Relaxed point defects in InSAs (P3m1)

Each is one defect in a periodic cell, named by the atoms that it adds and removes. Nearby atoms may have rearranged, and its site needn't be the most stable one. Unless it was free, the lattice is the bulk crystal's, which may come from another functional.

One In vacancy (As18In17S18, charge -1), relaxed in r2SCAN+rVV10:
53
Lattice="11.3047 0 0 5.6523 9.7901 0 0 0 12.5692" pbc="T T T"
In 7.47 0.047 1.385
In 3.819 0.062 1.352
In 1.937 3.298 1.385
In 5.648 3.27 1.431
In 9.381 3.312 1.396
In 3.764 6.468 1.386
In 7.545 6.473 1.362
In 11.309 6.542 1.421
S 11.311 1.89 2.015
S 15.284 8.84 2.023
S 7.281 8.867 1.962
S 3.762 2.181 2.7
S 7.536 2.191 2.69
S 5.658 5.45 2.681
S 13.167 5.447 2.696
S 9.43 5.467 2.69
S 11.277 8.703 2.687
As 11.304 4.285 5.634
As 9.381 7.615 5.646
As 1.871 1.046 5.69
As 9.429 1.053 5.705
As 3.772 4.327 5.749
As 5.656 7.597 5.717
As 13.21 7.604 5.66
As 5.659 1.066 5.752
As 7.541 4.327 5.752
As 11.294 6.495 6.919
As 9.459 3.231 7.03
As 13.158 3.228 7.013
As 7.552 6.533 7.041
As 15.064 6.538 7.038
As 13.219 9.742 7.041
As 5.656 9.772 7.05
As 9.403 9.752 7.027
As 5.656 3.243 7.082
S 3.79 2.207 9.872
S 7.549 2.203 9.897
S 5.667 5.439 9.894
S 9.466 5.451 9.877
S 13.177 5.456 9.882
S 11.32 8.693 9.87
S 15.296 8.837 10.538
S 7.302 8.859 10.516
S 11.321 1.88 10.577
In 3.823 0.048 11.151
In 7.487 0.05 11.188
In 1.952 3.302 11.187
In 5.666 3.274 11.176
In 9.387 3.314 11.198
In 3.776 6.468 11.189
In 7.564 6.483 11.161
In 11.319 6.545 11.168
In 11.298 0.001 12.556

One In vacancy (As18In17S18, charge -3), relaxed in r2SCAN+rVV10:
53
Lattice="11.3047 0 0 5.6523 9.7901 0 0 0 12.5692" pbc="T T T"
In 16.929 9.769 0.771
In 7.542 6.59 1.35
In 9.482 3.212 1.351
In 13.147 3.22 1.363
In 5.665 3.27 1.423
In 11.305 6.52 1.374
In 15.07 6.577 1.369
In 9.373 9.762 1.366
In 13.232 9.75 1.37
S 11.315 2.09 2.582
S 3.766 2.166 2.615
S 7.554 2.159 2.61
S 9.41 5.417 2.584
S 13.188 5.419 2.602
S 5.657 5.461 2.611
S 7.471 8.742 2.574
S 11.294 8.698 2.61
S 15.099 8.712 2.612
As 1.873 1.086 5.709
As 5.654 1.088 5.656
As 9.425 1.086 5.706
As 3.761 4.36 5.66
As 7.538 4.354 5.662
As 11.301 4.354 5.708
As 5.648 7.633 5.706
As 9.411 7.617 5.702
As 13.19 7.617 5.703
As 3.777 0.012 7.016
As 7.527 0.015 7.016
As 1.892 3.273 7.021
As 5.65 3.273 6.968
As 9.411 3.274 7.021
As 3.773 6.526 7.019
As 7.531 6.525 7.018
As 11.302 6.538 7.031
As 11.301 0.011 7.066
S 11.34 2.075 9.891
S 15.112 8.725 9.876
S 7.484 8.768 9.891
S 3.804 2.19 9.967
S 7.538 2.178 9.971
S 5.662 5.428 9.97
S 9.416 5.424 9.973
S 13.216 5.422 9.98
S 11.307 8.72 9.975
In 9.551 3.166 11.113
In 13.106 3.174 11.13
In 11.314 6.523 11.147
In 7.53 6.671 11.111
In 15.1 6.657 11.132
In 13.311 9.737 11.134
In 9.314 9.752 11.131
In 5.673 3.269 11.215

One As vacancy (As17In18S18, charge -1), loosely relaxed in r2SCAN+rVV10:
53
Lattice="11.3047 0 0 5.6523 9.7901 0 0 0 12.5692" pbc="T T T"
In 5.645 3.234 1.416
In 9.417 3.248 1.438
In 13.149 3.219 1.413
In 7.538 6.498 1.426
In 9.393 9.753 1.386
In 16.927 9.764 1.401
In 3.77 6.514 1.466
In 11.289 6.483 1.517
In 13.196 9.768 1.469
S 3.74 2.135 2.615
S 7.508 8.684 2.636
S 11.283 2.13 2.672
S 7.529 2.166 2.671
S 5.658 5.403 2.662
S 9.388 5.404 2.714
S 13.197 5.381 2.681
S 11.274 8.698 2.663
S 15.072 8.681 2.703
As 5.623 1.203 5.378
As 3.847 4.318 5.354
As 13.035 7.566 5.418
As 11.38 4.343 5.472
As 9.402 7.758 5.519
As 9.561 1.086 5.64
As 7.638 4.445 5.59
As 5.713 7.775 5.661
As 11.194 6.5 6.644
As 5.709 3.334 6.761
As 14.653 6.214 6.841
As 11.316 0.039 6.85
As 9.541 3.265 6.856
As 7.57 6.675 6.894
As 12.707 9.647 6.851
As 13.322 3.945 6.978
As 10.073 9.619 7.039
S 3.772 2.162 9.939
S 11.306 2.175 9.95
S 7.547 8.694 9.944
S 7.542 2.141 9.978
S 5.655 5.432 9.97
S 9.441 5.435 9.985
S 15.067 8.68 9.953
S 13.176 5.445 10.077
S 11.331 8.63 10.064
In 1.893 3.226 11.207
In 5.65 3.247 11.193
In 9.429 3.254 11.208
In 3.79 6.532 11.245
In 7.548 6.527 11.197
In 5.654 9.784 11.172
In 9.426 9.782 11.181
In 13.214 9.767 11.248
In 11.286 6.482 11.321

One As vacancy (As17In18S18, charge -3), loosely relaxed in r2SCAN+rVV10:
53
Lattice="11.3047 0 0 5.6523 9.7901 0 0 0 12.5692" pbc="T T T"
In 16.871 9.693 1.229
In 3.734 6.389 1.331
In 13.159 3.243 1.421
In 13.101 9.787 1.362
In 5.678 3.213 1.479
In 9.39 3.212 1.455
In 7.504 6.455 1.454
In 11.286 6.464 1.517
In 9.414 9.74 1.451
S 15.029 8.632 2.544
S 11.292 2.043 2.58
S 7.455 8.689 2.591
S 3.73 2.141 2.658
S 5.625 5.393 2.72
S 9.384 5.377 2.72
S 13.154 5.367 2.739
S 11.259 8.647 2.726
S 7.547 2.126 2.753
As 5.55 1.124 5.46
As 3.664 4.344 5.535
As 11.327 4.283 5.545
As 13.106 7.618 5.507
As 7.512 4.402 5.613
As 9.357 7.721 5.585
As 9.463 1.052 5.749
As 5.585 7.708 5.76
As 11.215 6.508 6.74
As 7.27 0.02 6.816
As 5.588 3.278 6.826
As 13.167 3.308 6.835
As 9.436 3.293 6.905
As 14.963 6.468 6.857
As 7.511 6.577 6.954
As 9.862 9.615 7.066
As 16.78 9.747 7.222
S 15.476 8.965 9.095
S 7.586 2.104 10.027
S 3.841 2.205 10.002
S 11.399 2.329 9.955
S 5.608 5.509 10.02
S 9.415 5.451 10.043
S 13.21 5.525 9.994
S 7.689 8.728 9.977
S 11.397 8.674 10.072
In 11.29 0.023 10.959
In 15.011 6.938 11.092
In 13.517 9.552 11.135
In 3.891 0.037 11.25
In 9.447 3.244 11.228
In 5.726 3.303 11.234
In 1.989 3.369 11.217
In 7.508 6.569 11.225
In 11.32 6.511 11.299

One S vacancy (As18In18S17, charge -2), relaxed in r2SCAN+rVV10:
53
Lattice="11.3047 0 0 5.6523 9.7901 0 0 0 12.5692" pbc="T T T"
In 11.333 6.354 1.342
In 9.664 3.005 1.434
In 5.68 3.216 1.407
In 7.592 6.522 1.444
In 13.265 9.782 1.382
In 11.491 0.51 1.549
In 1.812 2.838 1.515
In 15.063 6.542 1.453
In 9.459 9.745 1.584
S 7.555 2.146 2.633
S 13.193 5.219 2.575
S 9.451 5.313 2.595
S 5.663 5.415 2.611
S 11.428 8.544 2.594
S 15.209 8.797 2.599
S 3.919 2.122 2.836
S 7.563 8.648 2.776
As 1.852 1.11 5.501
As 5.689 1.066 5.529
As 3.764 4.363 5.534
As 5.648 7.618 5.532
As 9.44 7.584 5.507
As 13.232 7.603 5.544
As 9.452 1.107 5.585
As 7.549 4.344 5.56
As 11.316 4.329 5.576
As 5.646 3.255 6.849
As 7.544 6.547 6.849
As 9.409 9.788 6.79
As 1.915 3.254 6.876
As 9.424 3.28 6.917
As 3.787 6.522 6.888
As 11.339 6.525 6.867
As 5.681 9.782 6.878
As 13.232 9.772 6.878
S 7.403 2.175 9.818
S 9.348 5.569 9.813
S 13.184 5.486 9.893
S 3.658 2.184 10.007
S 11.162 2.29 10.005
S 5.623 5.473 10.019
S 15.06 8.747 9.963
S 11.208 8.764 10.001
S 7.453 8.813 10.059
In 7.5 0.06 11.149
In 11.257 6.521 11.112
In 5.593 3.247 11.181
In 9.172 3.418 11.215
In 7.533 6.593 11.216
In 15.016 6.581 11.215
In 3.693 0.058 11.338
In 11.208 0.145 11.336
In 13.073 3.341 11.282

One S vacancy (As18In18S17, charge -4), loosely relaxed in r2SCAN+rVV10:
53
Lattice="11.3047 0 0 5.6523 9.7901 0 0 0 12.5692" pbc="T T T"
In 12.955 3.036 0.693
In 5.593 9.471 1.305
In 5.608 3.142 1.436
In 9.236 3.233 1.369
In 11.305 6.393 1.391
In 15.001 6.432 1.434
In 9.354 9.753 1.393
In 7.615 6.45 1.517
In 13.234 9.754 1.504
S 11.214 2.008 2.412
S 3.585 2.18 2.49
S 13.148 5.145 2.46
S 5.639 5.359 2.631
S 11.274 8.621 2.583
S 7.41 2.081 2.832
S 9.482 5.376 2.803
S 14.966 8.529 2.813
S 7.571 8.639 2.761
As 3.885 4.439 5.618
As 1.9 1.128 5.717
As 5.638 1.13 5.658
As 9.439 1.135 5.653
As 7.57 4.395 5.664
As 11.323 4.392 5.69
As 13.193 7.623 5.701
As 5.683 7.687 5.684
As 9.414 7.661 5.703
As 7.539 0.056 6.98
As 11.316 0.092 7.032
As 1.914 3.316 7.003
As 5.693 3.322 6.972
As 9.466 3.305 6.994
As 3.826 6.57 6.994
As 7.541 6.56 7.012
As 11.298 6.571 7.041
As 3.783 0.042 7.054
S 13.234 5.591 9.841
S 3.895 2.234 9.887
In 12.512 2.934 9.871
S 7.582 8.726 9.915
S 7.724 2.258 10.035
S 9.37 5.584 9.977
S 15.156 8.756 9.996
S 5.712 5.487 10.079
S 11.385 8.795 10.075
In 11.401 0.433 11.094
In 3.736 0.112 11.156
In 5.741 3.256 11.215
In 9.906 3.269 11.16
In 11.338 6.506 11.156
In 15.066 6.567 11.213
In 7.673 0.09 11.254
In 7.567 6.663 11.306

One S vacancy (As18In18S17, charge -1, atomic moments summing to 0.6 μB), relaxed in r2SCAN+rVV10:
53
Lattice="11.3047 0 0 5.6523 9.7901 0 0 0 12.5692" pbc="T T T"
In 9.649 3.128 1.444
In 5.642 3.254 1.443
In 11.306 6.458 1.423
In 13.226 9.789 1.414
In 12.94 2.941 1.518
In 7.543 6.523 1.467
In 15.063 6.548 1.476
In 9.441 9.762 1.526
In 11.438 0.405 1.556
S 7.583 2.184 2.621
S 13.164 5.278 2.607
S 15.17 8.805 2.636
S 3.773 2.165 2.733
S 5.639 5.43 2.685
S 9.426 5.369 2.656
S 11.375 8.636 2.675
S 7.541 8.685 2.741
As 1.853 1.125 5.494
As 5.677 1.098 5.474
As 9.469 1.114 5.543
As 11.326 4.317 5.517
As 3.781 4.369 5.528
As 7.552 4.352 5.528
As 5.655 7.626 5.53
As 9.435 7.602 5.459
As 13.238 7.608 5.499
As 3.771 0.007 6.753
As 7.567 0.008 6.805
As 5.663 3.259 6.834
As 7.562 6.548 6.823
As 11.331 6.526 6.789
As 0.03 0.006 6.868
As 1.914 3.274 6.858
As 9.433 3.288 6.871
As 3.787 6.535 6.867
S 7.461 2.171 9.915
S 9.384 5.498 9.92
S 3.705 2.172 10.011
S 11.24 2.195 9.959
S 13.179 5.433 9.992
S 5.63 5.453 10.011
S 11.251 8.72 9.981
S 15.061 8.711 9.977
S 7.489 8.75 10.042
In 7.511 0.014 11.184
In 5.613 3.254 11.216
In 9.33 3.31 11.194
In 11.276 6.528 11.193
In 7.526 6.551 11.237
In 15.043 6.552 11.241
In 3.737 0.014 11.285
In 11.246 0.059 11.313
In 13.107 3.255 11.277

One S vacancy (As18In18S17, charge -3, atomic moments summing to 0.5 μB), relaxed in r2SCAN+rVV10:
53
Lattice="11.3047 0 0 5.6523 9.7901 0 0 0 12.5692" pbc="T T T"
In 12.953 3.19 0.888
In 3.713 0.025 1.37
In 11.251 0.081 1.385
In 7.582 6.499 1.422
In 15.002 6.486 1.396
In 7.505 0.011 1.486
In 5.569 3.203 1.463
In 11.312 6.453 1.518
In 9.225 3.328 1.554
S 3.573 2.208 2.542
S 13.204 5.294 2.62
S 5.639 5.437 2.603
S 7.491 8.708 2.621
S 11.194 2.21 2.702
S 11.234 8.694 2.656
S 15.049 8.657 2.667
S 7.375 2.117 2.848
S 9.401 5.518 2.858
As 1.935 1.077 5.609
As 9.457 1.13 5.634
As 11.317 4.405 5.569
As 4.014 4.503 5.568
As 5.686 1.146 5.681
As 7.584 4.403 5.68
As 5.716 7.661 5.708
As 9.448 7.677 5.664
As 13.248 7.66 5.655
As 1.971 3.337 6.759
As 11.347 6.561 6.948
As 3.798 0.049 7.012
As 7.579 0.047 6.985
As 0.058 0.095 6.978
As 5.729 3.336 6.995
As 9.529 3.305 6.954
As 3.842 6.578 6.992
As 7.609 6.567 7.018
In 12.666 2.627 9.418
S 3.943 2.092 9.806
S 7.536 2.182 10.044
S 13.212 5.308 9.959
S 5.698 5.438 10.009
S 7.495 8.727 10
S 9.469 5.261 10.079
S 11.354 8.56 10.07
S 15.171 8.804 10.081
In 3.769 0.008 11.139
In 7.55 -0.001 11.24
In 11.357 0.612 11.167
In 5.612 3.256 11.238
In 7.618 6.532 11.2
In 15.059 6.515 11.159
In 9.622 3.011 11.332
In 11.378 6.325 11.282

One interstitial In atom (As18In19S18, charge +1), relaxed in r2SCAN+rVV10:
55
Lattice="11.3047 0 0 5.6523 9.7901 0 0 0 12.5692" pbc="T T T"
In 11.275 6.473 1.433
In 15.041 6.479 1.439
In 13.174 9.745 1.438
In 5.68 3.225 1.479
In 9.387 3.228 1.48
In 7.507 6.431 1.49
In 9.408 9.727 1.544
In 13.169 3.237 1.562
In 5.625 9.727 1.554
S 3.781 2.14 2.717
S 7.531 2.111 2.718
S 11.26 2.136 2.739
S 5.593 5.39 2.717
S 9.414 5.39 2.72
S 13.154 5.434 2.725
S 7.518 8.611 2.732
S 11.313 8.635 2.704
S 15.021 8.637 2.717
As 1.932 1.133 5.163
As 5.783 1.18 5.428
As 9.341 1.185 5.391
As 11.271 4.443 5.423
As 3.896 4.451 5.424
As 5.691 7.553 5.452
As 9.476 7.579 5.456
As 13.239 7.663 5.516
As 7.569 4.426 5.565
As 11.32 0.062 6.513
As 1.937 3.303 6.545
As 3.83 0.058 6.557
As 7.578 0.064 6.82
As 5.681 3.313 6.833
As 9.471 3.299 6.805
As 3.809 6.568 6.839
As 11.361 6.568 6.829
As 7.584 6.611 6.864
In 1.871 1.106 8.395
S 7.517 2.167 9.963
S 5.654 5.42 9.982
S 9.404 5.429 9.97
S 13.187 5.401 9.979
S 11.279 8.707 9.98
S 15.089 8.698 9.98
S 7.524 8.701 10.138
S 3.757 2.183 10.157
S 11.254 2.192 10.189
In 3.768 6.513 11.206
In 11.297 6.515 11.196
In 13.189 9.785 11.202
In 5.723 3.295 11.287
In 9.295 3.313 11.292
In 7.524 6.453 11.283
In 13.171 3.332 11.374
In 9.472 9.754 11.352
In 16.888 9.753 11.363

One interstitial In atom (As18In19S18, charge +3), relaxed in r2SCAN+rVV10:
55
Lattice="11.3047 0 0 5.6523 9.7901 0 0 0 12.5692" pbc="T T T"
In 11.282 6.483 1.434
In 15.045 6.484 1.437
In 13.162 9.743 1.448
In 5.657 3.226 1.479
In 9.372 3.219 1.464
In 7.51 6.451 1.49
In 13.165 3.255 1.568
In 5.62 9.728 1.575
In 9.411 9.722 1.572
S 3.771 2.146 2.726
S 7.514 2.114 2.74
S 11.245 2.153 2.727
S 5.602 5.395 2.725
S 9.412 5.384 2.711
S 13.159 5.443 2.729
S 11.311 8.63 2.73
S 15.014 8.636 2.723
S 7.512 8.611 2.753
As 1.908 1.161 5.05
As 9.374 1.182 5.45
As 5.757 1.175 5.472
As 3.867 4.444 5.469
As 7.579 4.417 5.509
As 11.276 4.465 5.487
As 5.681 7.568 5.496
As 9.487 7.56 5.51
As 13.244 7.668 5.539
As 0.094 0.094 6.477
As 3.727 0.094 6.467
As 1.925 3.239 6.524
As 7.572 0.061 6.845
As 5.703 3.326 6.804
As 9.446 3.317 6.816
As 7.575 6.573 6.844
As 3.801 6.566 6.877
As 11.383 6.588 6.899
In 1.895 1.08 8.382
S 7.524 2.161 9.951
S 5.644 5.434 9.952
S 9.422 5.442 9.955
S 13.186 5.399 9.966
S 11.271 8.72 9.97
S 15.086 8.714 9.973
S 3.732 2.144 10.14
S 7.528 8.717 10.129
S 11.333 2.133 10.151
In 5.714 3.298 11.243
In 9.347 3.296 11.225
In 11.313 6.531 11.195
In 15.064 6.525 11.197
In 13.182 9.783 11.208
In 7.53 6.441 11.255
In 13.187 3.343 11.384
In 9.481 9.731 11.387
In 16.883 9.72 11.39

One interstitial In atom (As18In19S18, charge -1), loosely relaxed in r2SCAN+rVV10:
55
Lattice="11.3047 0 0 5.6523 9.7901 0 0 0 12.5692" pbc="T T T"
In 7.628 6.076 1.174
In 5.663 3.147 1.356
In 3.744 6.459 1.386
In 9.353 9.642 1.381
In 13.185 9.756 1.444
In 11.236 6.371 1.464
In 9.578 3.005 1.628
In 1.929 3.162 1.704
In 5.747 9.603 1.664
S 5.633 5.338 2.542
S 7.635 8.323 2.605
S 11.281 8.605 2.597
S 3.853 1.986 2.71
S 7.467 2.094 2.743
S 13.193 5.421 2.739
S 15.025 8.594 2.706
S 9.451 5.278 2.811
S 11.469 1.945 2.995
As 5.708 7.346 5.346
As 2.08 0.928 5.391
As 9.47 1.023 5.434
As 4.084 4.367 5.395
As 7.626 4.256 5.544
As 11.426 4.287 5.48
As 5.769 1.001 5.601
As 9.537 7.53 5.569
As 13.265 7.556 5.557
As 5.748 9.601 6.536
As 2.098 3.171 6.628
As 9.602 3.153 6.81
As 3.881 6.443 6.8
As 7.595 6.453 6.812
As 5.763 3.221 6.874
As 11.421 6.421 6.881
As 9.531 9.706 6.905
As 13.325 9.73 6.889
In 11.824 1.814 8.418
S 7.305 9.241 9.718
S 5.549 5.523 9.919
S 9.292 5.601 9.873
S 3.542 2.324 9.969
S 7.458 2.276 9.986
S 13.07 5.438 10.04
S 11.224 8.772 10.017
S 15.046 8.823 10.04
S 10.979 2.432 10.745
In 7.391 6.915 11.025
In 3.626 0.108 11.144
In 7.469 0.123 11.23
In 5.519 3.351 11.15
In 11.151 6.556 11.216
In 14.986 6.595 11.176
In 11.214 0.007 11.494
In 13.159 3.405 11.518
In 8.731 3.819 11.641

One interstitial In atom (As18In19S18, charge -3), loosely relaxed in r2SCAN+rVV10:
55
Lattice="11.3047 0 0 5.6523 9.7901 0 0 0 12.5692" pbc="T T T"
In 0.642 0.418 0.088
In 5.504 3.157 1.195
In 12.889 2.885 1.316
In 11.231 6.5 1.257
In 14.951 6.485 1.338
In 13.102 9.676 1.344
In 8.908 9.768 1.292
In 9.524 3.096 1.543
In 7.439 6.663 1.557
S 13.053 5.235 2.397
S 11.028 8.718 2.374
S 7.425 2.103 2.501
S 5.536 5.342 2.515
S 3.696 2.151 2.563
S 9.382 5.408 2.552
In 16.705 9.645 2.555
S 14.576 8.397 2.98
S 7.498 8.444 3.326
S 11.066 2.251 3.366
As 7.576 4.355 5.542
As 5.719 1.068 5.619
As 1.955 1.101 5.65
As 3.816 4.373 5.665
As 11.327 4.406 5.694
As 9.518 7.552 5.721
As 9.413 1.075 5.75
As 5.664 7.574 5.765
As 13.177 7.552 5.896
As 5.731 3.262 6.918
As 0.078 0.029 6.96
As 3.85 0 6.964
As 1.932 3.279 6.97
As 9.429 3.32 6.955
As 7.608 6.47 6.979
As 7.505 0.008 7.1
As 3.807 6.445 7.133
As 11.311 6.477 7.198
S 3.979 2.316 9.485
S 11.492 2.752 9.589
S 8.065 8.631 9.601
S 15.143 8.765 9.613
S 13.326 5.697 9.746
S 11.555 8.734 9.732
In 0.35 0.257 9.972
S 7.75 2.227 10.003
S 5.808 5.625 9.986
S 9.4 5.477 10.117
In 5.713 3.321 11.004
In 11.407 6.617 11.049
In 4.145 0.257 11.072
In 2.288 3.494 11.072
In 15.157 6.724 11.11
In 13.376 9.769 11.109
In 9.686 3.241 11.285
In 7.612 6.828 11.302

One interstitial In atom (As18In19S18, charge +2, atomic moments summing to 0.6 μB), relaxed in r2SCAN+rVV10:
55
Lattice="11.3047 0 0 5.6523 9.7901 0 0 0 12.5692" pbc="T T T"
In 11.279 6.479 1.43
In 15.04 6.484 1.436
In 13.166 9.744 1.441
In 5.667 3.222 1.477
In 9.378 3.223 1.468
In 7.51 6.442 1.491
In 13.168 3.248 1.565
In 5.617 9.729 1.565
In 9.412 9.726 1.562
S 3.775 2.144 2.724
S 7.523 2.111 2.727
S 11.252 2.147 2.729
S 5.595 5.392 2.715
S 9.416 5.385 2.713
S 13.156 5.44 2.726
S 7.513 8.615 2.739
S 11.314 8.632 2.719
S 15.014 8.637 2.723
As 1.91 1.147 5.1
As 9.359 1.193 5.424
As 3.882 4.455 5.449
As 5.775 1.178 5.451
As 7.568 4.426 5.539
As 11.276 4.451 5.459
As 5.691 7.556 5.474
As 9.48 7.567 5.481
As 13.235 7.661 5.533
As 0.054 0.074 6.496
As 3.771 0.081 6.5
As 1.937 3.266 6.535
As 7.581 0.063 6.833
As 5.69 3.319 6.819
As 9.454 3.317 6.816
As 3.805 6.574 6.862
As 7.584 6.592 6.862
As 11.364 6.575 6.868
In 1.888 1.081 8.385
S 7.525 2.168 9.958
S 5.652 5.427 9.962
S 9.408 5.437 9.961
S 13.191 5.396 9.976
S 11.267 8.714 9.98
S 15.094 8.709 9.979
S 3.748 2.166 10.148
S 7.528 8.701 10.137
S 11.296 2.16 10.168
In 3.769 6.519 11.199
In 11.305 6.518 11.192
In 13.183 9.784 11.201
In 5.72 3.3 11.263
In 9.33 3.304 11.256
In 7.525 6.443 11.272
In 13.181 3.332 11.379
In 9.47 9.747 11.374
In 16.892 9.736 11.378

One interstitial As atom (As19In18S18, charge +1), relaxed in r2SCAN+rVV10:
55
Lattice="11.3047 0 0 5.6523 9.7901 0 0 0 12.5692" pbc="T T T"
In 5.59 3.27 1.378
In 9.4 3.271 1.385
In 11.281 6.506 1.447
In 13.157 9.758 1.416
In 13.16 3.25 1.466
In 7.498 6.491 1.477
In 15.026 6.511 1.459
In 9.402 9.769 1.517
In 16.895 9.772 1.523
S 7.491 2.188 2.547
S 3.753 2.171 2.704
S 11.245 2.178 2.698
S 5.601 5.405 2.676
S 9.39 5.412 2.677
S 13.15 5.418 2.711
S 7.493 8.668 2.706
S 11.292 8.674 2.703
S 15.005 8.676 2.72
As 1.88 1.139 5.334
As 5.68 7.489 5.532
As 9.372 7.497 5.532
As 6.194 1.221 5.596
As 8.807 1.235 5.57
As 3.826 4.341 5.573
As 11.206 4.321 5.578
As 7.514 4.447 5.698
As 13.159 7.602 5.702
As 11.253 0.003 6.555
As 9.435 9.757 6.601
As 1.873 3.234 6.819
As 3.793 6.496 6.932
As 11.255 6.474 6.945
As 5.693 3.306 6.962
As 9.33 3.285 6.969
As 7.534 6.596 6.971
As 13.179 9.677 7.185
As 1.846 0.38 8.016
S 9.397 5.465 9.943
S 3.752 2.17 9.999
S 7.518 2.174 9.957
S 11.257 2.181 10.014
S 13.174 5.43 9.975
S 5.636 5.459 9.962
S 11.252 8.703 9.976
S 15.079 8.705 9.98
S 7.504 8.731 10.153
In 5.64 3.279 11.182
In 9.378 3.297 11.189
In 13.164 3.263 11.233
In 11.286 6.524 11.214
In 15.056 6.53 11.226
In 13.165 9.784 11.19
In 3.813 0.041 11.314
In 11.208 0.048 11.32
In 7.52 6.45 11.255

One interstitial As atom (As19In18S18, charge +3), loosely relaxed in r2SCAN+rVV10:
55
Lattice="11.3047 0 0 5.6523 9.7901 0 0 0 12.5692" pbc="T T T"
In 11.259 6.465 1.441
In 5.638 3.201 1.509
In 9.335 3.204 1.499
In 13.127 3.23 1.488
In 7.476 6.456 1.498
In 15.005 6.462 1.459
In 9.386 9.713 1.513
In 13.138 9.722 1.467
In 16.888 9.723 1.496
S 3.722 2.127 2.705
S 11.232 2.127 2.709
S 5.577 5.381 2.74
S 9.377 5.384 2.724
S 13.124 5.392 2.726
S 7.477 8.63 2.719
S 11.266 8.624 2.722
S 15.009 8.628 2.72
S 7.486 2.084 2.792
As 1.878 1.14 4.969
As 3.866 4.427 5.543
As 5.739 1.191 5.581
As 9.336 1.2 5.571
As 7.552 4.407 5.591
As 11.233 4.438 5.574
As 5.69 7.533 5.572
As 9.433 7.528 5.59
As 13.215 7.657 5.618
As 0.142 0.1 6.505
As 3.625 0.109 6.487
As 1.909 3.142 6.556
As 7.55 0.058 6.949
As 5.684 3.334 6.913
As 9.416 3.328 6.931
As 7.56 6.539 6.961
As 11.353 6.571 6.984
As 15.085 6.555 6.959
As 1.899 0.984 8.183
S 7.501 2.146 9.981
S 5.616 5.403 10.001
S 9.375 5.417 9.987
S 13.159 5.39 9.962
S 7.501 8.716 10.05
S 11.243 8.69 9.976
S 15.045 8.689 9.981
S 3.74 2.153 10.073
S 11.221 2.164 10.065
In 7.493 6.472 11.247
In 11.281 6.501 11.202
In 15.028 6.506 11.219
In 13.145 9.762 11.222
In 5.675 3.252 11.273
In 9.314 3.271 11.274
In 13.131 3.268 11.28
In 9.426 9.76 11.313
In 16.875 9.769 11.293

One interstitial As atom (As19In18S18, charge -1), relaxed in r2SCAN+rVV10:
55
Lattice="11.3047 0 0 5.6523 9.7901 0 0 0 12.5692" pbc="T T T"
As 0.654 0.609 0.003
In 12.98 3.009 1.219
In 9.214 9.694 1.327
In 5.617 3.196 1.365
In 11.333 6.507 1.375
In 15.023 6.475 1.407
In 13.19 9.725 1.436
In 9.49 3.177 1.485
In 7.523 6.579 1.452
In 16.906 9.732 2.323
S 3.671 2.118 2.495
S 13.161 5.277 2.535
S 7.507 2.133 2.632
S 5.633 5.385 2.597
S 9.428 5.433 2.607
S 11.238 8.689 2.584
S 14.852 8.51 2.903
S 7.678 8.536 3.022
S 11.246 2.331 3.087
As 7.534 4.359 5.541
As 5.683 1.104 5.584
As 3.809 4.382 5.572
As 1.931 1.11 5.661
As 9.422 1.114 5.68
As 11.328 4.437 5.689
As 5.695 7.624 5.675
As 9.498 7.597 5.713
As 13.175 7.603 5.736
As 0.033 0.034 6.938
As 1.944 3.312 6.932
As 5.681 3.287 6.896
As 9.405 3.332 6.928
As 7.581 6.488 6.947
As 3.837 0.033 6.962
As 7.52 0.035 6.985
As 3.813 6.507 6.97
As 11.334 6.543 7.123
S 11.357 2.605 9.553
S 7.841 8.554 9.582
S 15.034 8.7 9.75
S 13.305 5.657 9.809
S 3.82 2.188 9.92
S 11.418 8.781 9.929
S 7.66 2.203 9.994
S 5.722 5.475 9.987
S 9.449 5.46 10.045
In 0.184 0.163 10.079
In 13.252 3.463 11.044
In 11.387 6.589 11.146
In 9.435 9.771 11.139
In 7.659 0.019 11.21
In 5.716 3.263 11.157
In 3.854 6.637 11.183
In 7.574 6.651 11.219
In 9.59 3.227 11.257

One interstitial As atom (As19In18S18, charge -3), loosely relaxed in r2SCAN+rVV10:
55
Lattice="11.3047 0 0 5.6523 9.7901 0 0 0 12.5692" pbc="T T T"
As 0.646 0.608 0.041
In 3.207 0.195 1.041
In 5.457 3.205 1.225
In 12.59 3.425 1.189
In 7.409 0.017 1.394
In 14.936 6.54 1.451
In 11.307 6.584 1.463
In 7.479 6.702 1.478
In 9.427 3.199 1.594
S 3.433 2.313 2.345
In 11.156 0.015 2.368
S 10.957 8.905 2.351
S 5.594 5.4 2.503
S 7.331 2.193 2.617
S 9.359 5.499 2.613
S 13.131 5.552 2.818
S 14.729 8.614 2.891
S 7.597 8.635 3.043
S 11.07 2.296 3.293
As 7.604 4.33 5.497
As 3.834 4.328 5.605
As 1.963 1.081 5.675
As 5.724 1.056 5.655
As 9.42 1.07 5.73
As 11.353 4.392 5.687
As 9.52 7.547 5.672
As 5.69 7.583 5.665
As 13.17 7.602 5.807
As 5.762 3.274 6.909
As 9.437 3.311 6.943
As 7.608 6.448 6.904
As 5.716 9.775 6.946
As 1.955 3.274 6.967
As 3.82 6.458 6.995
As 9.512 9.756 6.977
As 11.327 6.491 7.136
As 13.177 9.786 7.107
S 4.162 2.105 9.379
S 11.478 2.522 9.607
S 7.927 8.521 9.57
S 15.106 8.639 9.776
S 13.337 5.499 9.862
S 11.566 8.591 9.898
S 7.79 2.175 9.997
S 5.781 5.521 10.038
In 0.262 0.084 10.118
S 9.509 5.338 10.219
In 4.006 0.09 10.917
In 5.742 3.198 11.01
In 2.333 3.158 11.061
In 3.826 6.556 11.216
In 13.36 9.782 11.185
In 11.49 6.44 11.263
In 7.66 6.671 11.266
In 9.776 3.07 11.411
